Relaxed structures from a DFT study of As on N's site at the I2 stacking fault on (0001) in InN (P63mc)

They can include metastable forms and reference structures, such as a clean host or a free molecule. Learned potentials proposed many of the starting structures, and made any amorphous part.

A guest at one site (AsIn96N95), relaxed in r2SCAN:
192
Lattice="10.6427 -6.1446 0 0 12.2892 0 -1.7738 -1.0241 22.9259" pbc="T T T"
N 5.328 -3.076 2.14
N 8.864 -3.069 2.134
N 7.101 -0.003 2.141
N 5.328 3.076 2.131
N 8.863 3.069 2.14
N 7.09 6.14 2.14
N 0.001 6.151 2.14
N 3.548 6.15 2.141
N 1.775 9.209 2.134
N 0 -0.001 2.154
N 3.55 -0.001 2.15
N 1.775 3.073 2.15
In 8.859 -5.115 2.818
In 3.549 -2.06 2.819
In 7.094 -2.048 2.84
In 1.775 1.024 2.841
In 5.332 1.03 2.818
In 8.87 1.024 2.839
In -0.009 4.102 2.819
In 3.559 4.102 2.818
In 7.097 4.096 2.84
In 1.774 7.167 2.84
In 5.322 7.168 2.839
In 0 10.228 2.818
N 8.847 -5.109 4.979
N 3.549 -2.073 4.979
N 7.094 -2.047 5.006
N 1.775 1.024 5.023
N 5.344 1.036 4.979
N 8.87 1.024 5.005
N -0.02 4.109 4.979
N 3.57 4.109 4.979
N 7.098 4.097 5.006
N 1.775 7.166 5.006
N 5.322 7.168 5.005
N 0 10.215 4.979
In -0.038 -0.023 5.625
In 3.588 -0.023 5.626
In 1.775 3.117 5.626
In 5.324 -3.076 5.7
In 8.868 -3.072 5.699
In 7.099 0 5.7
In 5.324 3.073 5.7
In 8.868 3.069 5.7
In -0.001 6.147 5.7
In 3.55 6.147 5.7
In 7.093 6.144 5.7
In 1.775 9.215 5.699
N -0.053 -0.032 7.781
N 3.603 -0.032 7.782
N 1.775 3.135 7.782
N 5.323 -3.073 7.866
N 8.872 -3.074 7.869
N 7.097 0 7.865
N 5.32 3.071 7.87
N 8.869 3.072 7.866
N 0.001 6.145 7.866
N 3.549 6.145 7.865
N 7.095 6.144 7.866
N 1.775 9.219 7.869
In 1.775 1.024 8.213
In 8.87 -5.121 8.569
In 3.548 -2.048 8.569
In 7.094 -2.047 8.564
In 5.322 1.024 8.569
In 8.87 1.024 8.557
In 0.001 4.096 8.569
In 3.548 4.096 8.569
In 7.098 4.097 8.565
In 1.775 7.166 8.564
In 5.322 7.168 8.557
In 0.001 10.241 8.569
N 8.772 -5.113 10.746
N 3.59 -2.136 10.746
N 7.072 -2.035 10.739
As 1.775 1.024 10.723
N 5.42 1.031 10.746
N 8.87 1.024 10.726
N 7.119 4.11 10.74
N -0.054 4.176 10.746
N 3.604 4.177 10.746
N 1.775 7.141 10.739
N 5.322 7.169 10.726
N -0.041 10.152 10.746
In 7.032 -4.067 11.457
In 5.301 -1.012 11.451
In 8.812 -0.984 11.457
In 7.16 2.077 11.457
In 1.774 5.097 11.451
In 8.89 5.132 11.451
In 5.379 5.161 11.457
In -0.006 8.123 11.457
In 3.554 8.123 11.457
In 1.774 -1.322 11.561
In -0.258 2.196 11.561
In 3.806 2.197 11.561
N 7.077 -4.082 13.634
N 5.312 -1.019 13.626
N 8.847 -1.016 13.634
N 7.114 2.063 13.634
N 1.774 5.11 13.626
N 5.344 5.129 13.634
N 8.878 5.126 13.626
N 0.004 8.169 13.634
N 3.544 8.169 13.634
N 1.774 -1.088 13.714
N -0.055 2.079 13.714
N 3.603 2.08 13.714
In 5.3 -3.068 14.334
In 0.005 0.003 14.33
In 3.542 0.003 14.329
In 7.08 0.016 14.333
In 1.774 3.066 14.329
In 8.891 3.077 14.334
In -0.007 6.123 14.334
In 3.554 6.123 14.333
In 7.111 6.161 14.334
In 8.817 -3.043 14.39
In 5.374 3.102 14.39
In 1.774 9.156 14.39
N 5.314 -3.071 16.501
N 8.853 -3.064 16.542
N 0.001 0 16.5
N 3.545 0 16.499
N 7.09 0.005 16.5
N 1.773 3.07 16.499
N 5.338 3.081 16.542
N 8.877 3.074 16.501
N -0.002 6.137 16.501
N 3.55 6.137 16.5
N 7.101 6.15 16.501
N 1.773 9.198 16.542
In 7.083 -4.097 17.208
In 1.774 -1.027 17.188
In 5.317 -1.022 17.192
In 8.862 -1.014 17.206
In -0.002 2.049 17.187
In 3.549 2.049 17.187
In 7.109 2.048 17.206
In 1.774 5.115 17.192
In 5.329 5.132 17.206
In 8.874 5.123 17.195
In -0.006 8.181 17.208
In 3.553 8.181 17.206
N 7.092 -4.098 19.37
N 1.773 -1.025 19.356
N 5.321 -1.024 19.358
N 8.867 -1.021 19.368
N 0 2.047 19.356
N 3.547 2.048 19.355
N 7.101 2.047 19.368
N 1.774 5.119 19.358
N 5.324 5.125 19.368
N 8.87 5.12 19.361
N -0.003 8.19 19.37
N 3.55 8.189 19.368
In 8.871 -3.073 20.048
In 0.002 0.001 20.049
In 3.546 0 20.047
In 1.773 3.07 20.047
In 5.322 3.072 20.042
In 1.775 9.218 20.048
In 5.32 -3.07 20.053
In 7.093 0 20.054
In 8.87 3.075 20.059
In 0.002 6.141 20.053
In 3.546 6.142 20.054
In 7.099 6.143 20.059
N 5.32 -3.071 22.214
N 8.871 -3.072 22.215
N 0.001 0 22.216
N 3.548 -0.002 22.213
N 7.094 -0.001 22.216
N 1.773 3.072 22.213
N 5.323 3.072 22.206
N 8.868 3.074 22.222
N 0.001 6.142 22.214
N 3.547 6.143 22.216
N 7.097 6.142 22.222
N 1.776 9.217 22.215
In 7.094 -4.094 22.898
In -1.771 -1.023 22.912
In 1.774 -1.024 22.907
In 5.322 -1.025 22.904
In 8.869 -1.022 22.903
In 0.001 2.048 22.907
In 3.551 2.049 22.895
In 7.092 2.047 22.903
In 1.774 5.121 22.904
In 5.32 5.117 22.903
In 0.002 8.189 22.898
In 3.55 8.191 22.903

A guest at one site (AsIn96N95), relaxed in r2SCAN:
192
Lattice="10.6427 -6.1446 0 0 12.2892 0 -1.7738 -1.0241 22.9259" pbc="T T T"
In 0 0 -0.001
N 5.323 3.073 2.148
N 8.867 3.073 2.144
N 7.095 6.142 2.144
N 5.322 -3.072 2.155
N 8.87 -3.073 2.153
N -0.002 -0.001 2.162
N 3.55 0 2.151
N 7.096 -0.001 2.151
N 1.775 3.074 2.151
N 0.001 6.144 2.155
N 3.548 6.145 2.151
N 1.774 9.218 2.153
In 8.863 -5.12 2.84
In 3.548 -2.05 2.841
In 7.096 -2.05 2.84
In 1.775 1.025 2.838
In 5.323 1.025 2.838
In 8.871 1.027 2.836
In -0.001 4.097 2.841
In 3.549 4.097 2.838
In 7.097 4.098 2.838
In 1.773 7.17 2.84
In 5.325 7.169 2.836
In -0.002 10.236 2.84
N 8.859 -5.118 5.002
N 3.548 -2.054 5.005
N 7.098 -2.056 5.003
N 1.77 1.022 5.004
N 5.327 1.022 5.005
N 8.877 1.027 5
N -0.005 4.099 5.005
N 3.548 4.102 5.005
N 7.101 4.099 5.002
N 1.768 7.175 5.003
N 5.328 7.174 5
N -0.002 10.231 5.002
In 5.323 -3.071 5.702
In 8.87 -3.075 5.704
In -0.014 -0.008 5.673
In 3.548 -0.005 5.682
In 7.11 -0.007 5.675
In 1.77 3.075 5.682
In 5.327 3.075 5.682
In 8.867 3.07 5.704
In 0.003 6.145 5.702
In 7.092 6.144 5.704
In 3.549 6.161 5.675
In 1.773 9.219 5.704
N -0.032 -0.019 7.831
N 3.548 -0.002 7.847
N 7.129 -0.019 7.832
N 1.772 3.074 7.847
N 5.324 3.074 7.847
N 3.548 6.182 7.832
N 5.324 -3.064 7.869
N 8.876 -3.078 7.87
N 8.863 3.066 7.87
N 0.009 6.142 7.869
N 7.087 6.142 7.87
N 1.772 9.226 7.87
In 1.74 1.004 8.483
In 5.356 1.005 8.484
In 3.548 4.136 8.484
In 8.863 -5.127 8.564
In 7.104 -2.05 8.564
In 3.548 -2.043 8.569
In 8.876 1.018 8.565
In 0.005 4.094 8.569
In 7.091 4.094 8.57
In 1.776 7.177 8.564
In 5.32 7.177 8.565
In -0.008 10.239 8.564
N 1.722 0.994 10.645
N 5.374 0.995 10.645
N 3.548 4.156 10.645
N 8.868 -5.125 10.736
N 3.548 -2.044 10.745
N 7.101 -2.047 10.736
N 8.871 1.019 10.736
N 0.004 4.095 10.745
N 7.092 4.095 10.746
N 1.778 7.172 10.736
N 5.318 7.173 10.736
N -0.005 10.242 10.736
In 3.548 2.048 11.096
In 7.096 -4.096 11.43
In 1.772 -1.023 11.442
In 5.324 -1.022 11.442
In 8.87 -1.025 11.45
In 0 2.045 11.442
In 7.095 2.045 11.443
In 1.777 5.122 11.442
In 5.319 5.122 11.443
In 8.868 5.12 11.45
In 0.001 8.193 11.43
In 3.548 8.194 11.45
N 7.095 -4.096 13.598
N 1.727 -1.11 13.619
N 5.368 -1.11 13.619
N 8.848 -1.012 13.626
As 3.548 2.048 13.595
N -0.098 2.051 13.619
N 7.193 2.051 13.62
N 8.89 5.133 13.626
N 1.723 5.203 13.619
N 5.373 5.204 13.62
N 0 8.192 13.598
N 3.548 8.168 13.626
In 5.333 -3.138 14.331
In 8.806 -3.049 14.332
In 0.02 0.012 14.335
In 7.075 0.012 14.335
In 8.932 3.095 14.332
In 3.548 6.121 14.335
In -0.051 6.188 14.332
In 7.147 6.188 14.332
In 1.762 9.151 14.332
In 3.547 -0.302 14.425
In 1.512 3.223 14.425
In 5.583 3.223 14.425
N 5.324 -3.083 16.502
N 8.858 -3.069 16.503
N 0.003 0.002 16.505
N 7.092 0.002 16.506
N 8.88 3.076 16.502
N 3.547 6.141 16.506
N -0.009 6.152 16.502
N 7.104 6.152 16.502
N 1.771 9.206 16.503
N 3.547 -0.058 16.571
N 1.724 3.101 16.571
N 5.371 3.101 16.571
In 3.547 2.048 17.121
In 7.095 -4.096 17.212
In 1.751 -1.044 17.23
In 5.344 -1.044 17.229
In 8.868 -1.024 17.199
In -0.029 2.039 17.23
In 7.124 2.039 17.23
In 1.767 5.15 17.23
In 8.87 5.121 17.199
In 5.328 5.15 17.23
In 0 8.193 17.212
In 3.548 8.192 17.199
N 3.547 2.048 19.313
N 7.095 -4.096 19.374
N 1.764 -1.03 19.389
N 5.33 -1.03 19.388
N 8.87 -1.025 19.365
N -0.01 2.043 19.389
N 7.105 2.043 19.388
N 1.773 5.131 19.388
N 5.322 5.132 19.388
N 8.868 5.12 19.365
N 0 8.193 19.374
N 3.548 8.194 19.365
In 3.548 0.009 20.037
In 1.781 3.068 20.037
In 5.313 3.068 20.035
In 5.32 -3.077 20.068
In 8.865 -3.068 20.068
In -0.006 -0.004 20.074
In 7.101 -0.004 20.072
In 8.873 3.077 20.068
In -0.005 6.146 20.068
In 7.101 6.146 20.068
In 3.547 6.152 20.072
In 1.775 9.212 20.068
N 5.321 -3.074 22.23
N 8.868 -3.071 22.23
N -0.002 -0.001 22.236
N 3.548 0.003 22.209
N 7.096 -0.002 22.232
N 1.776 3.071 22.209
N 5.318 3.07 22.205
N 8.87 3.075 22.23
N -0.002 6.145 22.23
N 3.547 6.146 22.232
N 7.098 6.144 22.23
N 1.775 9.215 22.23
In 3.548 -4.097 22.92
In 7.096 -4.097 22.917
In 1.778 -1.023 22.91
In 5.318 -1.023 22.91
In 3.548 2.048 22.907
In 0.004 2.051 22.91
In 7.091 2.051 22.905
In -1.774 5.121 22.92
In 1.773 5.116 22.91
In 5.322 5.115 22.905
In 0 8.193 22.917

A guest at one site (AsIn96N95), relaxed in r2SCAN:
192
Lattice="10.6427 -6.1446 0 0 12.2892 0 -1.7738 -1.0241 22.9259" pbc="T T T"
N 5.32 -3.071 2.146
N 8.867 -3.046 2.116
N 0.001 0 2.149
N 3.572 -0.011 2.116
N 7.096 0 2.143
N 1.776 3.099 2.116
N 5.324 3.074 2.146
N 8.848 3.058 2.116
N 0.001 6.142 2.146
N 3.548 6.145 2.143
N 7.072 6.133 2.116
N 1.796 9.202 2.116
In 8.833 -5.099 2.755
In 3.545 -2.046 2.842
In 7.092 -2.045 2.838
In 1.811 1.045 2.754
In 5.326 1.026 2.838
In 8.869 1.019 2.837
In 0.001 4.093 2.842
In 3.552 4.099 2.838
In 7.099 4.098 2.842
In 1.775 7.164 2.838
In 5.318 7.17 2.837
In 0.001 10.199 2.755
N 8.82 -5.092 4.906
N 1.824 1.053 4.906
N 0.001 10.183 4.906
N 3.531 -2.038 5.015
N 7.088 -2.048 5.004
N 5.326 1.031 5.004
N 8.873 1.017 5.003
N 0.001 4.077 5.015
N 3.556 4.097 5.004
N 7.113 4.106 5.015
N 1.771 7.162 5.004
N 5.318 7.175 5.003
In 0.001 0 5.355
In 5.31 -3.066 5.699
In 8.858 -3.083 5.703
In 3.545 0.016 5.703
In 7.096 0 5.692
In 1.786 3.061 5.703
In 5.334 3.079 5.699
In 8.885 3.068 5.703
In 0.001 6.131 5.699
In 3.548 6.145 5.692
In 7.099 6.16 5.703
In 1.759 9.212 5.703
N 5.292 -3.055 7.868
N 8.807 -2.998 7.874
As 0.001 0 7.865
N 3.644 0.017 7.874
N 7.096 0 7.855
N 8.837 2.981 7.874
N 1.837 3.147 7.874
N 5.353 3.09 7.868
N 0.001 6.109 7.868
N 3.548 6.145 7.855
N 7 6.162 7.874
N 1.807 9.126 7.874
In 3.518 -2.031 8.564
In 7.035 -2.009 8.579
In 8.866 0.951 8.58
In 5.387 1.058 8.579
In 0.001 4.062 8.564
In 3.61 4.136 8.579
In 7.126 4.114 8.564
In 1.778 7.097 8.579
In 5.257 7.202 8.58
In 8.612 -4.972 8.7
In 2.032 1.173 8.701
In 0 9.944 8.701
N 3.534 -2.04 10.741
N 0.001 4.081 10.741
N 7.11 4.105 10.741
N 8.814 -5.088 10.849
N 7.072 -2.04 10.756
N 5.341 1.041 10.756
N 8.874 1 10.757
N 1.831 1.057 10.849
N 3.572 4.105 10.756
N 1.769 7.145 10.756
N 5.303 7.185 10.757
N 0 10.177 10.849
In 7.041 -4.065 11.521
In 1.77 -1.021 11.465
In 5.303 -1.008 11.454
In 8.865 -1.049 11.455
In 0 2.043 11.465
In 3.604 2.081 11.521
In 7.119 2.057 11.455
In 1.779 5.097 11.454
In 5.341 5.137 11.455
In 8.874 5.123 11.466
In 0 8.129 11.521
In 3.525 8.201 11.455
N 1.773 -1.024 13.64
N 5.315 -1.018 13.627
N 8.867 -1.034 13.628
N 0 2.048 13.64
N 7.104 2.052 13.628
N 1.776 5.112 13.627
N 5.329 5.127 13.628
N 8.869 5.12 13.641
N 3.539 8.196 13.628
N 7.075 -4.085 13.677
N 3.569 2.06 13.678
N 0 8.17 13.678
In 5.3 -3.06 14.345
In 8.868 -3.076 14.34
In 0 0 14.337
In 3.545 0.002 14.338
In 7.095 0.001 14.322
In 1.774 3.069 14.338
In 5.344 3.085 14.347
In 8.873 3.074 14.34
In 0 6.12 14.345
In 3.548 6.144 14.322
In 7.098 6.147 14.34
In 1.77 9.218 14.339
N 5.315 -3.068 16.506
N 8.869 -3.074 16.503
N -0.001 0 16.502
N 3.546 0 16.5
N 7.095 0.001 16.488
N 1.773 3.072 16.5
N 5.33 3.077 16.509
N 8.87 3.073 16.504
N 0 6.137 16.506
N 3.548 6.144 16.488
N 7.096 6.145 16.504
N 1.772 9.218 16.503
In 7.091 -4.095 17.187
In 1.773 -1.023 17.192
In 5.322 -1.02 17.189
In 8.865 -1.025 17.187
In 0.001 2.047 17.192
In 3.55 2.05 17.181
In 7.1 2.045 17.193
In 1.778 5.119 17.189
In 5.321 5.126 17.193
In 8.869 5.121 17.194
In -0.001 8.189 17.187
In 3.545 8.19 17.187
N 8.867 -1.023 19.349
N 3.548 2.048 19.344
N 3.548 8.191 19.348
N 7.093 -4.096 19.353
N 1.775 -1.022 19.356
N 5.322 -1.023 19.351
N 0.002 2.048 19.356
N 7.097 2.045 19.357
N 1.776 5.12 19.351
N 5.32 5.124 19.357
N 8.869 5.121 19.36
N -0.001 8.19 19.353
In 5.317 -3.07 20.039
In 8.868 -3.07 20.035
In 0.001 0 20.047
In 3.551 0.004 20.04
In 7.096 -0.004 20.045
In 1.779 3.073 20.04
In 5.319 3.071 20.034
In 8.87 3.071 20.046
In 0 6.14 20.039
In 3.545 6.147 20.045
In 7.095 6.146 20.046
In 1.775 9.215 20.034
N 5.314 -3.069 22.203
N 8.869 -3.066 22.196
N 0.003 0.002 22.215
N 3.555 0.005 22.204
N 7.096 -0.008 22.207
N 1.782 3.076 22.204
N 5.316 3.069 22.195
N 8.869 3.069 22.214
N 0 6.136 22.203
N 3.541 6.149 22.207
N 7.092 6.147 22.214
N 1.78 9.213 22.196
In 3.548 -4.096 22.906
In 7.094 -4.083 22.881
In 1.786 -1.03 22.881
In 5.321 -1.024 22.904
In 3.548 2.048 22.905
In 7.084 2.041 22.882
In 0.001 2.062 22.881
In -1.773 5.12 22.906
In 1.774 5.12 22.904
In 5.31 5.114 22.882
In 8.869 5.12 22.896
In 0.011 8.185 22.881

A guest at one site (AsIn96N95), relaxed in r2SCAN:
192
Lattice="10.6427 -6.1446 0 0 12.2892 0 -1.7738 -1.0241 22.9259" pbc="T T T"
In 5.329 -3.074 0.005
In 8.863 -3.068 0.011
In 7.101 -0.005 0.003
In 5.328 3.076 0.011
In 8.862 3.07 0.006
In 7.091 6.139 0.006
In 0.002 6.151 0.005
In 3.546 6.151 0.003
In 1.775 9.209 0.011
N 0.003 0.001 2.145
N 3.547 0 2.144
N 1.774 3.071 2.144
N 5.326 -3.073 2.167
N 8.868 -3.071 2.171
N 7.098 -0.003 2.164
N 5.323 3.073 2.171
N 8.866 3.071 2.168
N 0.002 6.148 2.167
N 3.547 6.147 2.164
N 7.093 6.141 2.168
N 1.775 9.215 2.171
In 8.872 -5.123 2.844
In 3.551 -2.045 2.846
In 1.775 1.024 2.84
In 5.32 1.02 2.844
In 0.005 4.096 2.846
In 3.544 4.096 2.844
In 0 10.244 2.844
In 7.096 -2.047 2.859
In 8.868 1.023 2.856
In 7.094 4.095 2.861
In 1.776 7.168 2.859
In 5.321 7.168 2.856
N 8.869 -5.121 5.009
N 3.553 -2.049 5.011
N 7.096 -2.045 5.02
N 1.776 1.025 5.006
N 5.324 1.021 5.009
N 8.866 1.023 5.017
N 0.002 4.1 5.011
N 3.546 4.099 5.009
N 7.092 4.094 5.022
N 1.778 7.167 5.02
N 5.319 7.166 5.017
N 0 10.24 5.009
In 5.326 -3.075 5.703
In 8.871 -3.071 5.697
In 0.002 0.001 5.694
In 3.55 0 5.697
In 7.094 0.001 5.714
In 1.775 3.074 5.697
In 5.314 3.067 5.699
In 8.87 3.071 5.701
In 0 6.15 5.703
In 3.549 6.142 5.714
In 7.095 6.145 5.7
In 1.777 9.217 5.697
N 5.338 -3.082 7.864
N 8.873 -3.067 7.86
N 0.002 0 7.856
N 3.552 -0.004 7.86
N 7.095 0.001 7.88
N 1.773 3.077 7.86
N 5.305 3.062 7.862
N 8.865 3.071 7.863
N 3.549 6.144 7.88
N 7.093 6.141 7.863
N 0.001 6.163 7.864
N 1.781 9.217 7.86
In 8.867 -5.118 8.54
In 3.564 -2.057 8.538
In 1.778 1.026 8.54
In 0.001 4.114 8.538
In 7.08 4.087 8.537
In 0.001 10.237 8.54
In 7.102 -2.05 8.571
In 5.317 1.02 8.572
In 8.869 1.03 8.573
In 3.543 4.094 8.572
In 1.776 7.175 8.571
In 5.327 7.165 8.573
N 8.868 -5.12 10.709
N 3.582 -2.068 10.701
N 7.107 -2.053 10.744
N 1.777 1.025 10.709
N 5.312 1.017 10.745
N 8.869 1.035 10.745
N 0.001 4.135 10.701
N 3.538 4.091 10.745
N 7.062 4.076 10.7
N 1.776 7.181 10.744
N 5.332 7.162 10.745
N 0.001 10.239 10.709
In 7.106 -4.102 11.449
In 1.808 -1.043 11.353
In 5.33 -1.033 11.442
In 8.874 -1.014 11.443
In 3.539 2.042 11.45
In 7.085 2.046 11.443
In 0.001 2.086 11.353
In 1.771 5.131 11.442
In 5.315 5.112 11.443
In 8.836 5.101 11.352
In 0.001 8.204 11.449
In 3.559 8.191 11.443
N 1.823 -1.052 13.51
N 0.001 2.104 13.51
N 8.821 5.092 13.509
N 7.113 -4.107 13.627
N 5.326 -1.035 13.614
N 8.877 -1.016 13.614
N 3.531 2.038 13.628
N 7.084 2.05 13.614
N 1.767 5.129 13.614
N 5.318 5.109 13.614
N 0.001 8.212 13.627
N 3.559 8.195 13.614
In 0 -0.001 13.972
In 5.336 -3.081 14.323
In 8.884 -3.068 14.316
In 3.545 -0.016 14.316
In 7.096 0 14.304
In 1.759 3.077 14.316
In 5.308 3.064 14.324
In 8.858 3.082 14.316
In 3.548 6.144 14.304
In 7.099 6.129 14.316
In 0.001 6.16 14.323
In 1.786 9.227 14.316
N 5.35 -3.089 16.494
N 8.833 -2.983 16.487
As 0 -0.001 16.472
N 3.644 -0.014 16.487
N 7.096 -0.001 16.466
N 8.81 2.995 16.487
N 5.294 3.056 16.494
N 1.811 3.162 16.487
N 3.548 6.144 16.466
N 6.999 6.131 16.487
N 0 6.177 16.494
N 1.833 9.14 16.487
In 7.125 -4.114 17.188
In 5.387 -1.051 17.193
In 8.861 -0.955 17.193
In 3.519 2.031 17.188
In 7.04 2.005 17.193
In 5.257 5.093 17.193
In 1.783 5.19 17.193
In 0 8.227 17.188
In 3.603 8.15 17.193
In 2.034 -1.174 17.303
In 0.001 2.347 17.303
In 8.609 4.97 17.303
N 7.101 -4.1 19.362
N 1.823 -1.053 19.444
N 5.333 -1.029 19.365
N 8.868 -1.013 19.364
N 3.543 2.045 19.361
N 7.087 2.041 19.365
N 0 2.104 19.444
N 1.776 5.132 19.365
N 5.311 5.116 19.365
N 8.82 5.092 19.445
N 0 8.199 19.362
N 3.557 8.185 19.364
In 0 0 19.995
In 5.325 -3.075 20.059
In 8.844 -3.051 20.094
In 3.579 0.011 20.094
In 7.096 0 20.073
In 8.863 3.039 20.095
In 1.799 3.093 20.094
In 5.319 3.07 20.059
In 0 6.148 20.059
In 3.548 6.144 20.073
In 7.064 6.155 20.095
In 1.781 9.184 20.094
N 5.321 -3.073 22.226
N 0.001 0 22.183
N 7.096 0 22.236
N 5.322 3.072 22.226
N 0 6.144 22.226
N 3.548 6.144 22.236
N 8.859 -3.066 22.252
N 3.559 0.005 22.251
N 1.785 3.078 22.251
N 8.869 3.06 22.253
N 7.085 6.15 22.253
N 1.775 9.204 22.252
In -1.767 -1.021 22.9
In 1.768 -1.021 22.9
In 0 2.041 22.9

A guest at one site (AsIn96N95), relaxed in r2SCAN:
192
Lattice="10.6427 -6.1446 0 0 12.2892 0 -1.7738 -1.0241 22.9259" pbc="T T T"
N 8.81 -2.994 2.149
As 0 0.002 2.118
N 3.643 0.014 2.149
N 7.095 0.001 2.129
N 8.831 2.985 2.148
N 1.832 3.151 2.149
N 3.547 6.147 2.129
N 6.998 6.158 2.149
N 1.81 9.13 2.149
N 5.293 -3.055 2.152
N 5.348 3.09 2.153
N -0.001 6.115 2.152
In 3.519 -2.03 2.849
In -0.001 4.066 2.849
In 7.122 4.114 2.849
In 7.039 -2.005 2.854
In 8.86 0.957 2.854
In 5.385 1.053 2.854
In 3.602 4.14 2.854
In 1.781 7.102 2.854
In 5.257 7.197 2.854
In 8.612 -4.971 2.961
In 2.029 1.174 2.961
In -0.001 9.948 2.961
N 3.542 -2.044 5.022
N 7.085 -2.04 5.025
N 5.332 1.03 5.025
N 8.867 1.014 5.025
N -0.001 4.093 5.022
N 3.557 4.105 5.025
N 7.099 4.101 5.022
N 1.775 7.159 5.025
N 5.31 7.175 5.026
N 8.82 -5.091 5.103
N 1.822 1.053 5.104
N -0.001 10.187 5.103
In 5.318 -3.069 5.721
In -0.001 0.002 5.656
In 7.095 0.001 5.733
In 5.324 3.076 5.721
In 0 6.143 5.721
In 3.547 6.146 5.733
In 8.863 -3.039 5.754
In 3.578 -0.009 5.753
In 1.78 3.106 5.753
In 8.844 3.053 5.754
In 7.064 6.135 5.754
In 1.798 9.198 5.754
N -0.001 0.001 7.843
N 5.322 -3.072 7.888
N 8.869 -3.06 7.911
N 3.558 -0.004 7.91
N 7.095 0.001 7.895
N 1.774 3.086 7.91
N 5.321 3.073 7.888
N 8.858 3.068 7.912
N 0 6.147 7.888
N 3.547 6.147 7.895
N 7.085 6.139 7.912
N 1.783 9.213 7.911
In 8.875 -5.123 8.565
In 3.554 -2.05 8.6
In 7.09 -2.046 8.593
In 1.767 1.022 8.561
In 5.326 1.029 8.593
In 8.87 1.02 8.593
In 0 4.105 8.6
In 3.553 4.1 8.593
In 7.089 4.094 8.603
In 1.772 7.165 8.593
In 5.317 7.173 8.594
In -0.001 10.25 8.565
N 8.871 -5.121 10.742
N 1.771 1.024 10.737
N 0 10.245 10.742
N 3.549 -2.048 10.765
N 7.093 -2.048 10.761
N 5.324 1.027 10.761
N 8.869 1.024 10.76
N 0 4.099 10.765
N 3.55 4.099 10.761
N 7.093 4.096 10.77
N 1.772 7.168 10.761
N 5.32 7.171 10.761
In 1.771 -1.02 11.448
In 0.001 2.046 11.448
In 3.542 2.046 11.445
In 7.099 -4.099 11.451
In 5.322 -1.022 11.459
In 8.868 -1.023 11.457
In 7.097 2.048 11.463
In 1.775 5.121 11.459
In 5.321 5.124 11.463
In 8.872 5.123 11.452
In -0.001 8.199 11.451
In 3.547 8.193 11.457
N 7.095 -4.097 13.623
N 1.773 -1.021 13.62
N 5.322 -1.023 13.625
N 8.868 -1.022 13.623
N 0.002 2.048 13.62
N 3.544 2.047 13.614
N 7.096 2.047 13.632
N 1.774 5.122 13.625
N 5.32 5.123 13.632
N 8.87 5.122 13.625
N -0.001 8.195 13.623
N 3.548 8.193 13.623
In 5.32 -3.071 14.317
In 8.87 -3.07 14.311
In 0.001 0.001 14.321
In 3.549 0.003 14.317
In 7.095 -0.004 14.322
In 1.776 3.074 14.316
In 5.316 3.07 14.312
In 8.869 3.074 14.323
In -0.001 6.144 14.317
In 3.544 6.148 14.322
In 7.096 6.145 14.323
In 1.776 9.218 14.311
N 5.314 -3.068 16.48
N 8.869 -3.065 16.471
N 0.003 0.003 16.489
N 3.554 0.005 16.479
N 7.095 -0.008 16.484
N 1.78 3.077 16.479
N 5.314 3.069 16.472
N 8.869 3.07 16.491
N -0.001 6.138 16.48
N 3.54 6.15 16.484
N 7.092 6.147 16.491
N 1.779 9.215 16.471
In 7.095 -4.082 17.158
In 1.786 -1.029 17.157
In 5.32 -1.024 17.181
In 8.869 -1.023 17.181
In 3.546 2.049 17.182
In 7.083 2.042 17.157
In 0.001 2.063 17.157
In 1.773 5.121 17.181
In 5.309 5.115 17.157
In 8.869 5.122 17.174
In 0.012 8.186 17.158
In 3.547 8.194 17.181
N 7.093 -4.067 19.317
N 1.799 -1.035 19.317
N 5.321 -1.023 19.346
N 8.869 -1.025 19.347
N 3.548 2.05 19.347
N 7.072 2.034 19.317
N 0.002 2.077 19.317
N 1.773 5.121 19.346
N 5.296 5.109 19.317
N 0.023 8.178 19.317
N 3.546 8.195 19.347
N 8.869 5.122 19.353
In 5.317 -3.069 20.041
In 8.869 -3.073 20.043
In 0.039 0.024 19.954
In 3.551 0.003 20.041
In 7.095 -0.004 20.04
In 8.868 3.028 19.954
In 1.777 3.076 20.041
In 5.323 3.074 20.043
In 0 6.141 20.041
In 3.543 6.148 20.04
In 7.056 6.168 19.954
In 1.772 9.219 20.043
N 0.052 0.032 22.104
N 8.868 3.013 22.104
N 7.042 6.176 22.104
N 5.313 -3.072 22.207
N 8.868 -3.088 22.216
N 3.551 0.009 22.207
N 7.099 -0.005 22.206
N 1.781 3.073 22.207
N 5.335 3.082 22.216
N -0.005 6.139 22.207
N 3.543 6.153 22.206
N 1.759 9.227 22.216
In 8.868 5.122 22.539
In 3.536 -4.089 22.907
In 7.085 -4.105 22.904
In 1.77 -1.009 22.904
In 5.321 -1.023 22.892
In 8.868 -1.035 22.907
In 0.009 2.039 22.904
In 7.108 2.046 22.903
In 3.558 2.056 22.907
In 1.773 5.122 22.892
In 5.324 5.135 22.903
In -0.014 8.191 22.904
